Cubic HfCu3Se4 from first principles

This crystal was modelled from HfAg3S4 (P-43m; itself a constructed crystal) by replacing Ag by Cu, then replacing S by Se.

How was it computed?
The geometry is from r2SCAN (our DFT code, 500 eV cutoff) under symmetry constraints. Values from the hybrid HSE06 (our DFT code), PBEsol (our DFT code) and the machine-learned potential PET-MAD-S 1.6 follow a separate relaxation.

Computing times, on virtual CPUs of a shared AMD EPYC server
Method | k-points | One run
r2SCAN (our DFT code) | 7×7×7 | 50 s on 1 CPU
r2SCAN (GPAW) | 7×7×7 | not given
PBEsol (our DFT code) | 7×7×7 | 34 s on 1 CPU
r2SCAN+SOC (our DFT code) | 7×7×7 | 66 s on 2 CPUs
r2SCAN-L (VASP) | 7×7×7 | not given
HSE06 (our DFT code) | 6×6×6 | 49 s on 8 CPUs
HSEsol (our DFT code) | 6×6×6 | 51 s on 8 CPUs
PET-MAD-S 1.6 | n/a | under 1 s on 1 CPU
One run is the wall time to compute the 8-atom cell from scratch, at fixed geometry with those k-points, plus any analysis of its bands, orbitals and charges, which differs between methods.

HSE06 tends to make a metal's bands too wide and its moments too large, so a GGA is often nearer to measurement. The density of states is a broadened average over interpolated bands, and can be 20% or more from the value at the Fermi level itself.

What does the calculation predict?
Property | r2SCAN | HSE06 | PBEsol | PET-MAD-S 1.6
Formation energy (eV/atom) | −0.628 | −0.633 | −0.510 | −0.622
Volume per atom (Å³) | 23.06 | 24.20 | 21.98 | 22.99
Bulk modulus (GPa) | n/a | n/a | 36 | 29
Density of states within 0.4 eV of E_F (states/eV per atom) | 0.69 | 0.65 | 0.66 | n/a
Shear modulus (GPa) | n/a | n/a | 18 | 17
Debye temperature from elasticity (K) | n/a | n/a | 196 | 191

It has no band gap in r2SCAN, and the states at the Fermi level are mainly Se p and Cu d. It has none in HSE06 or HSEsol either.

What is known of its stability?
At 0 K, r2SCAN finds no imaginary vibration at the zone centre.

Where are the atoms?
The crystal is cubic (P-43m). Its primitive cell in POSCAR format:
HfCu3Se4
1.0
5.6927 0 0
0 5.6927 0
0 0 5.6927
Se Cu Hf
4 3 1
Direct
0.2447 0.2447 0.2447
0.2447 0.7553 0.7553
0.7553 0.7553 0.2447
0.7553 0.2447 0.7553
0 0.5 0.5
0.5 0 0.5
0.5 0.5 0
0.5 0.5 0.5